Relaxed structures from a DFT study of these cases:
- tricarbonyl(cycloheptatriene)molybdenum adsorbed on bare W(110)
- the reaction Mo(cht)(CO)3 → C10H7MoO3* + H* (by C-H scission; Mo(cht)(CO)3 = tricarbonyl(cycloheptatriene)molybdenum) on bare W(110)
- the reaction Mo(cht)(CO)3 → Mo(cht)(CO)2* + CO* (Mo(cht)(CO)3 = tricarbonyl(cycloheptatriene)molybdenum) on bare W(110)

They can include metastable forms and reference structures, such as a clean host or a free molecule. Learned potentials proposed many of the starting structures, and made any amorphous part.

A slab (C10H8MoO3W64), relaxed in r2SCAN+rVV10 with the first 32 atoms held:
86
Lattice="10.9511 0 0 -3.6504 10.3248 0 0 0 27.5" pbc="T T F"
W 0.913 1.291 6
W 3.65 1.291 6
W 6.388 1.291 6
W 9.126 1.291 6
W 0 3.872 6
W 2.738 3.872 6
W 5.476 3.872 6
W 8.213 3.872 6
W -0.913 6.453 6
W 1.825 6.453 6
W 4.563 6.453 6
W 7.301 6.453 6
W -1.825 9.034 6
W 0.913 9.034 6
W 3.65 9.034 6
W 6.388 9.034 6
W 0 0 8.235
W 2.738 0 8.235
W 5.476 0 8.235
W 8.213 0 8.235
W -0.913 2.581 8.235
W 1.825 2.581 8.235
W 4.563 2.581 8.235
W 7.301 2.581 8.235
W -1.825 5.162 8.235
W 0.913 5.162 8.235
W 3.65 5.162 8.235
W 6.388 5.162 8.235
W -2.738 7.744 8.235
W 0 7.744 8.235
W 2.738 7.744 8.235
W 5.476 7.744 8.235
W 6.361 1.263 10.448
W 8.23 3.906 10.448
W -0.901 6.478 10.444
W 0.893 9.015 10.444
W 0.893 1.299 10.489
W 3.647 1.276 10.476
W 9.128 1.289 10.494
W 2.757 3.849 10.479
W 0 3.884 10.487
W 5.481 3.868 10.534
W 1.843 6.44 10.474
W 4.591 6.443 10.479
W 7.313 6.461 10.476
W -1.843 9.047 10.481
W 3.639 9.03 10.487
W 6.374 9.05 10.489
W 2.734 0.011 12.625
W 7.354 2.543 12.578
W 1.824 2.593 12.624
W -1.804 5.221 12.643
W 0.934 5.171 12.608
W -0.002 7.745 12.593
W 2.737 7.72 12.608
W 5.464 7.74 12.624
W 8.202 7.743 12.625
W 1.777 10.286 12.643
W 10.892 0.042 12.66
W -0.874 2.605 12.739
W 3.613 5.189 12.719
W 4.554 10.281 12.739
W 4.549 2.53 12.802
W 6.433 5.192 12.802
C 6.181 1.485 14.043
C 7.96 4.003 14.043
C 4.791 4.353 14.298
O 6.628 0.21 14.362
O 9.311 4.007 14.362
O 3.812 5.047 14.801
Mo 6.343 3.258 15.065
H 5.159 0.912 16.53
H 8.158 5.161 16.528
H 3.633 2.736 16.557
H 5.928 5.989 16.557
H 7.491 1.013 16.842
C 5.543 1.884 16.824
H 8.844 2.931 16.841
C 7.37 4.474 16.823
C 6.967 1.958 16.931
C 4.65 2.936 16.873
C 7.778 3.108 16.931
C 6.081 4.963 16.873
H 4.037 4.887 17.436
C 4.922 4.262 17.535
H 5.118 4.124 18.605

A slab (C10H8MoO3W64), relaxed in r2SCAN+rVV10 with the first 32 atoms held:
86
Lattice="10.9511 0 0 -3.6504 10.3248 0 0 0 27.5" pbc="T T F"
W 0.913 1.291 6
W 3.65 1.291 6
W 6.388 1.291 6
W 9.126 1.291 6
W 0 3.872 6
W 2.738 3.872 6
W 5.476 3.872 6
W 8.213 3.872 6
W -0.913 6.453 6
W 1.825 6.453 6
W 4.563 6.453 6
W 7.301 6.453 6
W -1.825 9.034 6
W 0.913 9.034 6
W 3.65 9.034 6
W 6.388 9.034 6
W 0 0 8.235
W 2.738 0 8.235
W 5.476 0 8.235
W 8.213 0 8.235
W -0.913 2.581 8.235
W 1.825 2.581 8.235
W 4.563 2.581 8.235
W 7.301 2.581 8.235
W -1.825 5.162 8.235
W 0.913 5.162 8.235
W 3.65 5.162 8.235
W 6.388 5.162 8.235
W -2.738 7.744 8.235
W 0 7.744 8.235
W 2.738 7.744 8.235
W 5.476 7.744 8.235
W 6.404 1.328 10.449
W 8.222 3.897 10.446
W -0.933 6.437 10.446
W 0.887 9.007 10.447
W 0.931 1.267 10.476
W 3.651 1.291 10.534
W 9.126 1.303 10.485
W 0.019 3.859 10.474
W 2.768 3.86 10.48
W 5.487 3.879 10.475
W 1.814 6.449 10.486
W 4.548 6.467 10.49
W 7.283 6.465 10.48
W -1.828 9.021 10.474
W 3.655 9.031 10.492
W 6.369 9.042 10.489
W 0.002 0.012 12.621
W -0.892 2.593 12.605
W 7.323 2.643 12.649
W 0.909 5.142 12.605
W 3.641 5.153 12.623
W 6.375 5.158 12.626
W 9.123 5.164 12.596
W -2.738 7.756 12.628
W 1.88 10.288 12.562
W 8.254 0.026 12.736
W 1.788 2.604 12.714
W -0.054 7.708 12.652
W 2.726 7.697 12.739
W 5.412 7.786 12.659
W 4.618 2.591 12.833
W -0.915 10.272 12.799
C 0.766 9.233 14.046
C 6.125 1.394 14.058
O 7.484 1.419 14.346
C 2.955 1.772 14.288
O 1.166 7.945 14.358
O 1.979 2.475 14.792
Mo 4.478 0.683 15.092
H -1.015 8.866 16.307
H 3 8.924 16.398
H 7.145 0.887 16.58
H 1.948 0.787 16.666
C -0.267 9.545 16.702
C 2.213 9.568 16.776
C 2.98 0.536 16.893
C 6.141 0.583 16.857
H 0.982 7.86 17.025
C 3.83 1.653 17.12
C 5.241 1.674 17.08
H 5.698 2.657 17.113
H 3.338 2.617 17.178
C 0.967 8.913 17.298
H 0.934 8.97 18.393

A slab (C10H8MoO3W64), relaxed in r2SCAN+rVV10 with the first 32 atoms held:
86
Lattice="10.9511 0 0 -3.6504 10.3248 0 0 0 27.5" pbc="T T F"
W 0.913 1.291 6
W 3.65 1.291 6
W 6.388 1.291 6
W 9.126 1.291 6
W 0 3.872 6
W 2.738 3.872 6
W 5.476 3.872 6
W 8.213 3.872 6
W -0.913 6.453 6
W 1.825 6.453 6
W 4.563 6.453 6
W 7.301 6.453 6
W -1.825 9.034 6
W 0.913 9.034 6
W 3.65 9.034 6
W 6.388 9.034 6
W 0 0 8.235
W 2.738 0 8.235
W 5.476 0 8.235
W 8.213 0 8.235
W -0.913 2.581 8.235
W 1.825 2.581 8.235
W 4.563 2.581 8.235
W 7.301 2.581 8.235
W -1.825 5.162 8.235
W 0.913 5.162 8.235
W 3.65 5.162 8.235
W 6.388 5.162 8.235
W -2.738 7.744 8.235
W 0 7.744 8.235
W 2.738 7.744 8.235
W 5.476 7.744 8.235
W 0.925 1.3 10.456
W 3.669 1.272 10.497
W 6.401 1.284 10.481
W 9.136 1.303 10.477
W -0.001 3.873 10.475
W 2.737 3.855 10.454
W 5.469 3.87 10.496
W 8.218 3.884 10.452
W 1.835 6.423 10.468
W 4.55 6.441 10.463
W -0.917 6.457 10.471
W 7.289 6.466 10.492
W 0.91 9.011 10.45
W 3.642 9.032 10.486
W -1.841 9.052 10.495
W 6.386 9.063 10.47
W -0.901 2.596 12.603
W 1.832 2.572 12.614
W 4.525 2.588 12.625
W -1.821 5.183 12.63
W 0.913 5.161 12.607
W 6.442 5.162 12.613
W -2.696 7.717 12.647
W 2.672 7.745 12.646
W 0.01 7.755 12.629
W -0.905 10.307 12.637
W 8.198 0.027 12.671
W 7.331 2.605 12.714
W 5.501 7.725 12.708
W 5.485 0 12.804
W 10.937 0.017 12.773
W 3.642 5.157 12.769
C 6.145 1.35 14.107
C 4.104 6.843 14.156
C 5.795 9.455 14.203
O 4.005 5.621 14.707
O 6.931 9.886 14.739
O 6.621 2.254 14.833
Mo 3.933 8.784 14.886
H 1.012 8.99 15.811
H 1.812 6.746 15.908
C 1.977 8.814 16.279
C 2.425 7.509 16.374
H 5.863 0.6 16.473
C 2.732 9.982 16.577
H 5.687 7.02 16.697
C 4.834 7.672 16.844
H 6.111 9.362 16.844
H 8.157 0.763 16.879
C 5.081 9.033 16.915
C 4.113 10.077 16.854
H 3.617 5.964 17.205
C 3.535 7.046 17.28
H 3.314 7.298 18.324

A slab (C10H8MoO3W64), relaxed in r2SCAN+rVV10 with the first 32 atoms held:
86
Lattice="10.9511 0 0 -3.6504 10.3248 0 0 0 27.5" pbc="T T F"
W 0.913 1.291 6
W 3.65 1.291 6
W 6.388 1.291 6
W 9.126 1.291 6
W 0 3.872 6
W 2.738 3.872 6
W 5.476 3.872 6
W 8.213 3.872 6
W -0.913 6.453 6
W 1.825 6.453 6
W 4.563 6.453 6
W 7.301 6.453 6
W -1.825 9.034 6
W 0.913 9.034 6
W 3.65 9.034 6
W 6.388 9.034 6
W 0 0 8.235
W 2.738 0 8.235
W 5.476 0 8.235
W 8.213 0 8.235
W -0.913 2.581 8.235
W 1.825 2.581 8.235
W 4.563 2.581 8.235
W 7.301 2.581 8.235
W -1.825 5.162 8.235
W 0.913 5.162 8.235
W 3.65 5.162 8.235
W 6.388 5.162 8.235
W -2.738 7.744 8.235
W 0 7.744 8.235
W 2.738 7.744 8.235
W 5.476 7.744 8.235
W 3.656 1.302 10.449
W 3.667 9.045 10.442
W 0.932 1.279 10.491
W 6.392 1.294 10.473
W 9.132 1.289 10.469
W -0.025 3.875 10.463
W 2.717 3.883 10.491
W 5.455 3.877 10.473
W 8.185 3.873 10.475
W 1.818 6.45 10.485
W 4.572 6.441 10.496
W 7.296 6.43 10.462
W -0.91 6.455 10.489
W -1.808 9.031 10.494
W 0.91 9.048 10.477
W 6.401 9.026 10.482
W 5.464 0.029 12.6
W 8.226 0 12.627
W 10.891 0.025 12.646
W -0.906 2.582 12.618
W 1.805 2.567 12.612
W 4.536 2.575 12.62
W 7.297 2.556 12.604
W 2.745 7.782 12.639
W 5.462 7.766 12.62
W -1.803 5.122 12.669
W 3.648 5.102 12.688
W 0.091 7.73 12.706
W 8.177 7.787 12.675
W 0.937 5.16 12.766
W 6.371 5.163 12.785
W -0.882 10.308 12.788
C -1.467 8.633 14.131
C 7.964 5.672 14.365
C 2.141 5.493 14.586
C 1.768 6.94 14.583
H 2.763 7.583 14.566
H 3.281 5.431 14.68
O -1.268 9.823 14.724
O 6.813 5.35 14.825
Mo -1.236 6.651 14.934
H 1.764 3.58 15.465
H 1.013 8.685 15.541
C 0.925 7.601 15.581
C 1.57 4.632 15.7
H -0.497 3.893 15.939
C 0.076 4.815 15.939
C 8.313 7.376 16.144
H 2.092 4.847 16.644
C 0.17 7.14 16.68
C -0.349 5.815 16.837
O 7.47 7.778 16.805
H -0.157 7.907 17.372
H -1.074 5.63 17.622

A slab (C10H8MoO3W64), relaxed in r2SCAN+rVV10 with the first 32 atoms held:
86
Lattice="10.9511 0 0 -3.6504 10.3248 0 0 0 27.5" pbc="T T F"
W 0.913 1.291 6
W 3.65 1.291 6
W 6.388 1.291 6
W 9.126 1.291 6
W 0 3.872 6
W 2.738 3.872 6
W 5.476 3.872 6
W 8.213 3.872 6
W -0.913 6.453 6
W 1.825 6.453 6
W 4.563 6.453 6
W 7.301 6.453 6
W -1.825 9.034 6
W 0.913 9.034 6
W 3.65 9.034 6
W 6.388 9.034 6
W 0 0 8.235
W 2.738 0 8.235
W 5.476 0 8.235
W 8.213 0 8.235
W -0.913 2.581 8.235
W 1.825 2.581 8.235
W 4.563 2.581 8.235
W 7.301 2.581 8.235
W -1.825 5.162 8.235
W 0.913 5.162 8.235
W 3.65 5.162 8.235
W 6.388 5.162 8.235
W -2.738 7.744 8.235
W 0 7.744 8.235
W 2.738 7.744 8.235
W 5.476 7.744 8.235
W 6.418 1.317 10.449
W 8.234 3.889 10.446
W -0.92 6.429 10.446
W 0.896 9.001 10.447
W 0.931 1.282 10.49
W 3.646 1.294 10.492
W 9.129 1.303 10.475
W 0.018 3.859 10.48
W 2.751 3.856 10.489
W 5.487 3.876 10.485
W 1.814 6.445 10.473
W 4.535 6.463 10.476
W 7.283 6.466 10.474
W -1.825 9.023 10.486
W 3.65 9.035 10.534
W 6.367 9.059 10.479
W 5.422 0.039 12.562
W 7.352 2.623 12.649
W 10.039 2.567 12.626
W -1.822 5.161 12.597
W 0.924 5.167 12.628
W 3.661 5.167 12.621
W 6.393 5.185 12.605
W 8.195 7.733 12.605
W 7.295 10.313 12.623
W 1.887 2.536 12.659
W 4.574 2.627 12.735
W -0.016 7.681 12.652
W 5.511 7.716 12.713
W -0.953 10.299 12.739
W 8.204 0.054 12.832
W 2.689 7.724 12.8
C 1.149 8.965 14.046
C 6.574 1.076 14.057
O 6.144 2.366 14.345
C 4.335 8.536 14.287
O -0.199 8.913 14.358
O 5.321 7.849 14.791
Mo 2.802 9.612 15.093
H 1.359 7.18 16.301
H 3.797 0.679 16.388
H 5.81 1.875 16.584
H 3.708 7.238 16.658
C 1.767 8.102 16.7
C 4.656 0.137 16.77
C 5.839 0.826 16.859
C 3.142 8.136 16.889
H -0.226 8.755 17.03
C 7.157 0.317 17.086
H 7.946 1.06 17.121
C 3.933 9.296 17.12
H 5.003 9.134 17.174
C 0.78 9.074 17.298
H 0.85 9.064 18.393

A slab (C10H8MoO3W64), relaxed in r2SCAN+rVV10 with the first 32 atoms held:
86
Lattice="10.9511 0 0 -3.6504 10.3248 0 0 0 27.5" pbc="T T F"
W 0.913 1.291 6
W 3.65 1.291 6
W 6.388 1.291 6
W 9.126 1.291 6
W 0 3.872 6
W 2.738 3.872 6
W 5.475 3.872 6
W 8.213 3.872 6
W -0.913 6.453 6
W 1.825 6.453 6
W 4.563 6.453 6
W 7.301 6.453 6
W -1.825 9.034 6
W 0.913 9.034 6
W 3.65 9.034 6
W 6.388 9.034 6
W 0 0 8.235
W 2.738 0 8.235
W 5.476 0 8.235
W 8.213 0 8.235
W -0.913 2.581 8.235
W 1.825 2.581 8.235
W 4.563 2.581 8.235
W 7.301 2.581 8.235
W -1.825 5.162 8.235
W 0.913 5.162 8.235
W 3.65 5.162 8.235
W 6.388 5.162 8.235
W -2.738 7.744 8.235
W 0 7.744 8.235
W 2.738 7.744 8.235
W 5.475 7.744 8.235
W 0.933 1.288 10.464
W 3.667 1.28 10.483
W 6.386 1.295 10.501
W 9.137 1.313 10.464
W 0.006 3.874 10.477
W 2.749 3.857 10.485
W 5.507 3.869 10.48
W 8.219 3.884 10.453
W 1.819 6.446 10.465
W 4.545 6.436 10.458
W -0.915 6.452 10.48
W 7.287 6.455 10.491
W -1.857 9.026 10.464
W 0.892 9.021 10.47
W 3.633 9.022 10.477
W 6.38 9.041 10.482
W 8.239 0.016 12.627
W -0.907 2.589 12.59
W 1.787 2.58 12.631
W 0.917 5.157 12.627
W 3.648 5.162 12.612
W 6.389 5.17 12.632
W 9.109 5.16 12.626
W -2.698 7.713 12.64
W -0.002 7.74 12.62
W 2.775 0.03 12.715
W 4.533 2.629 12.714
W 2.726 7.734 12.697
W 5.476 7.707 12.697
W 1.832 10.301 12.729
W 7.296 2.567 12.82
W 7.285 10.32 12.779
C 3.528 1.229 14.111
C 5.827 9.202 14.127
C 6.843 0.775 14.176
O 6.968 2 14.722
O 6.938 9.741 14.684
O 4.033 2.126 14.833
Mo 3.779 9.162 14.792
H 0.952 8.162 15.619
H 2.528 6.395 15.747
C 2.869 7.368 16.083
C 1.895 8.409 16.101
H 4.933 0.085 16.207
H 4.822 6.579 16.24
C 4.237 7.474 16.422
C 2.081 9.725 16.474
H 6.06 8.505 16.699
C 4.984 8.629 16.761
H 8.906 0.391 16.917
C 4.507 9.932 16.897
H 6.673 1.023 17.442
C 3.13 10.265 17.412
H 2.984 9.887 18.432

A slab (C10H8MoO3W64), relaxed in r2SCAN+rVV10 with the first 32 atoms held:
86
Lattice="10.9511 0 0 -3.6504 10.3248 0 0 0 27.5" pbc="T T F"
W 0.913 1.291 6
W 3.65 1.291 6
W 6.388 1.291 6
W 9.126 1.291 6
W 0 3.872 6
W 2.738 3.872 6
W 5.476 3.872 6
W 8.213 3.872 6
W -0.913 6.453 6
W 1.825 6.453 6
W 4.563 6.453 6
W 7.301 6.453 6
W -1.825 9.034 6
W 0.913 9.034 6
W 3.65 9.034 6
W 6.388 9.034 6
W 0 0 8.235
W 2.738 0 8.235
W 5.476 0 8.235
W 8.213 0 8.235
W -0.913 2.581 8.235
W 1.825 2.581 8.235
W 4.563 2.581 8.235
W 7.301 2.581 8.235
W -1.825 5.162 8.235
W 0.913 5.162 8.235
W 3.65 5.162 8.235
W 6.388 5.162 8.235
W -2.738 7.744 8.235
W 0 7.744 8.235
W 2.738 7.744 8.235
W 5.476 7.744 8.235
W 4.536 6.423 10.441
W 0.934 1.296 10.463
W 3.677 1.275 10.484
W 6.397 1.288 10.508
W 9.135 1.322 10.457
W 0.003 3.883 10.475
W 2.746 3.851 10.481
W 5.509 3.862 10.474
W 8.218 3.888 10.459
W 1.81 6.447 10.465
W -0.933 6.462 10.491
W 7.29 6.457 10.49
W -1.853 9.022 10.473
W 0.894 9.018 10.48
W 3.633 9.022 10.479
W 6.39 9.041 10.47
W 8.304 0.004 12.649
W -0.901 2.593 12.596
W 1.781 2.582 12.633
W 3.638 5.139 12.586
W 0.9 5.16 12.616
W 6.392 5.159 12.63
W 9.09 5.187 12.631
W 5.425 7.648 12.614
W -0.03 7.757 12.634
W 0.003 0.032 12.694
W 2.816 0.051 12.709
W 4.543 2.628 12.712
W 2.714 7.732 12.728
W -2.725 7.776 12.738
W 7.305 2.562 12.826
W 1.873 10.292 12.758
C 5.902 9.076 14.044
C 3.564 1.233 14.121
C 6.91 0.772 14.158
O 7.235 9.167 14.405
O 7.044 1.995 14.726
O 4.102 2.114 14.838
Mo 3.883 9.149 14.808
H 2.583 6.264 15.152
H 4.857 6.399 15.745
C 2.876 7.171 15.677
H 0.826 7.673 15.917
C 4.218 7.201 16.104
H 1.145 9.983 16.095
C 1.775 7.887 16.417
C 1.998 9.375 16.375
C 4.897 8.268 16.722
H 5.965 8.129 16.846
C 3.1 10.067 16.845
H 6.654 0.821 16.913
C 4.424 9.575 17.016
H 1.695 7.52 17.449
H 5.168 10.287 17.351

A slab (C10H8MoO3W64), relaxed in r2SCAN+rVV10 with the first 32 atoms held:
86
Lattice="10.9511 0 0 -3.6504 10.3248 0 0 0 27.5" pbc="T T F"
W 0.913 1.291 6
W 3.65 1.291 6
W 6.388 1.291 6
W 9.126 1.291 6
W 0 3.872 6
W 2.738 3.872 6
W 5.476 3.872 6
W 8.213 3.872 6
W -0.913 6.453 6
W 1.825 6.453 6
W 4.563 6.453 6
W 7.301 6.453 6
W -1.825 9.034 6
W 0.913 9.034 6
W 3.65 9.034 6
W 6.388 9.034 6
W 0 0 8.235
W 2.738 0 8.235
W 5.476 0 8.235
W 8.213 0 8.235
W -0.913 2.581 8.235
W 1.825 2.581 8.235
W 4.563 2.581 8.235
W 7.301 2.581 8.235
W -1.825 5.162 8.235
W 0.913 5.162 8.235
W 3.65 5.162 8.235
W 6.388 5.162 8.235
W -2.738 7.744 8.235
W 0 7.744 8.235
W 2.738 7.744 8.235
W 5.476 7.744 8.235
W 6.402 1.315 10.442
W 8.195 3.859 10.449
W 0.941 9.075 10.443
W 0.914 1.248 10.462
W 3.648 1.289 10.493
W 9.143 1.278 10.474
W -0.003 3.845 10.482
W 2.713 3.871 10.493
W 5.446 3.903 10.485
W -0.925 6.422 10.457
W 1.823 6.448 10.509
W 7.313 6.439 10.495
W 4.548 6.476 10.482
W -1.822 9.03 10.497
W 6.406 9.018 10.492
W 3.656 9.062 10.461
W 0.007 7.749 12.538
W 8.236 0.008 12.615
W 4.617 2.597 12.604
W 7.293 2.587 12.592
W 10.045 2.557 12.615
W 5.491 7.764 12.611
W 2.77 0.03 12.743
W 5.519 0.031 12.675
W 1.807 2.58 12.736
W 6.328 5.148 12.664
W 9.12 5.103 12.663
W 2.802 7.825 12.727
W -3.591 10.303 12.662
W 0.869 5.092 12.766
W 3.639 5.216 12.77
W 8.196 7.699 12.754
H -2.337 9.417 13.806
C -0.525 6.314 14.015
C 1.338 8.678 14.097
C 2.345 3.84 14.441
C 3.824 3.853 14.438
O -1.854 6.34 14.38
O 0.74 9.888 14.38
H 4.298 2.822 14.591
C 4.701 4.999 14.739
H 5.762 4.641 14.784
Mo 1.391 6.73 14.83
C 1.564 4.38 15.539
H 4.946 6.925 15.638
H 0.592 3.924 15.702
C 4.472 5.968 15.881
C 0.206 7.604 16.197
C 3.066 6.239 16.36
C 2.001 5.3 16.514
H 5.033 5.573 16.746
O -0.505 8.139 16.915
H 3.083 6.975 17.163
H 1.337 5.421 17.366

A slab (C10H8MoO3W64), relaxed in r2SCAN+rVV10 with the first 32 atoms held:
86
Lattice="10.9511 0 0 -3.6504 10.3248 0 0 0 27.5" pbc="T T F"
W 0.913 1.291 6
W 3.65 1.291 6
W 6.388 1.291 6
W 9.126 1.291 6
W 0 3.872 6
W 2.738 3.872 6
W 5.476 3.872 6
W 8.213 3.872 6
W -0.913 6.453 6
W 1.825 6.453 6
W 4.563 6.453 6
W 7.301 6.453 6
W -1.825 9.034 6
W 0.913 9.034 6
W 3.65 9.034 6
W 6.388 9.034 6
W 0 0 8.235
W 2.738 0 8.235
W 5.476 0 8.235
W 8.213 0 8.235
W -0.913 2.581 8.235
W 1.825 2.581 8.235
W 4.563 2.581 8.235
W 7.301 2.581 8.235
W -1.825 5.162 8.235
W 0.913 5.162 8.235
W 3.65 5.162 8.235
W 6.388 5.162 8.235
W -2.738 7.744 8.235
W 0 7.744 8.235
W 2.738 7.744 8.235
W 5.476 7.744 8.235
W -0.925 6.415 10.446
W 0.932 1.273 10.483
W 3.669 1.278 10.506
W 6.392 1.316 10.457
W 9.136 1.287 10.478
W -0.03 3.862 10.458
W 2.728 3.874 10.475
W 5.444 3.896 10.491
W 8.195 3.866 10.457
W 7.315 6.44 10.476
W 1.837 6.457 10.491
W 4.556 6.473 10.482
W -1.814 9.031 10.49
W 0.922 9.049 10.484
W 6.393 9.033 10.477
W 3.65 9.058 10.464
W 8.215 0.021 12.619
W 1.825 2.538 12.595
W 10.03 2.545 12.6
W 7.283 2.588 12.604
W 0.917 5.087 12.644
W 6.387 5.15 12.63
W -0.084 7.681 12.611
W 5.463 7.788 12.63
W 8.191 7.781 12.612
W 5.524 0.032 12.696
W 4.557 2.654 12.675
W 2.787 7.803 12.719
W -3.611 10.318 12.65
W 2.756 0.005 12.76
W 9.103 5.142 12.772
W 3.633 5.179 12.805
C 1.217 8.642 14.006
C -0.283 5.812 14.257
O 0.692 9.892 14.36
C 5.08 5.401 14.587
H 6.131 4.966 14.652
C 4.134 4.29 14.766
O -1.43 5.465 14.772
Mo 1.526 6.692 14.842
H 4.594 3.273 14.88
H 5.618 7.474 14.88
H 2.248 3.517 15.341
C 2.844 4.425 15.427
C 5.048 6.673 15.411
C 3.742 7.272 15.856
H 3.823 8.342 16.026
C 0.18 7.444 16.119
H 5.666 6.519 16.311
C 2.386 5.282 16.461
C 2.836 6.612 16.704
O -0.632 7.874 16.802
H 1.604 4.885 17.099
H 2.375 7.155 17.521
